Tetragonal BaMgCu5P2 from first principles

BaMgCu5P2 was derived from BaMgPd5P2 (P4/mmm; itself a constructed crystal) by replacing Pd by Ni, then replacing Ni by Cu.

GPAW relaxed the cell in PBEsol, with GPAW's PBE PAW data sets, plane waves to 650 eV, Gaussian smearing of 0.1 eV. That geometry also served for the hybrid HSE06 (VASP). A copy was also relaxed with the machine-learned potential MACE-MPA-0.

Computing times, on virtual CPUs of a shared AMD EPYC server
Method | k-points | One run
PBEsol (GPAW) | 8×8×4 | 2.2 min on 4 CPUs
r2SCAN (VASP) | 8×8×4 | not given
HSE06 (VASP) | 8×8×4 | not given
MACE-MPA-0 | n/a | under 1 s on 1 CPU
One run is the wall time to compute the 9-atom cell from scratch, at fixed geometry with those k-points, plus any analysis of its bands, orbitals and charges, which differs between methods. HSE06 (VASP) takes its exact exchange from every second k-point along each axis.

In a related crystal, the density of states at E_F still moved on a denser k-mesh. The formation energy's elemental references include orthorhombic P. HSE06 tends to make a metal's bands too wide and its moments too large, so a GGA is often nearer to measurement. The density of states is a broadened average over interpolated bands, and can be 20% or more from the value at the Fermi level itself.

Formation energy (eV/atom): PBEsol gives −0.381, MACE-MPA-0 gives −0.353
Volume per atom (Å³): PBEsol gives 16.25, MACE-MPA-0 gives 17.07
Bulk modulus (GPa): MACE-MPA-0 gives 68
Density of states at E_F (states/eV per atom): PBEsol gives 0.25, HSE06 gives 0.16

It has no band gap in PBEsol. It has none in HSE06 either.

At 0 K, MACE-MPA-0 finds it unstable, with imaginary vibration in a supercell of 36 atoms (down to 30i cm⁻¹).

The crystal is tetragonal (P4/mmm). Its primitive cell in POSCAR format:
BaMgCu5P2
1.0
2.8371 0 2.8371
2.8371 0 -2.8371
0 9.0861 0
Mg P Cu Ba
1 2 5 1
Direct
0 0 0.5
0.5 0.5 0.1973
0.5 0.5 0.8027
0.5 0.5 0.5
0 0.5 0.3156
0 0.5 0.6844
0.5 0 0.3156
0.5 0 0.6844
0 0 0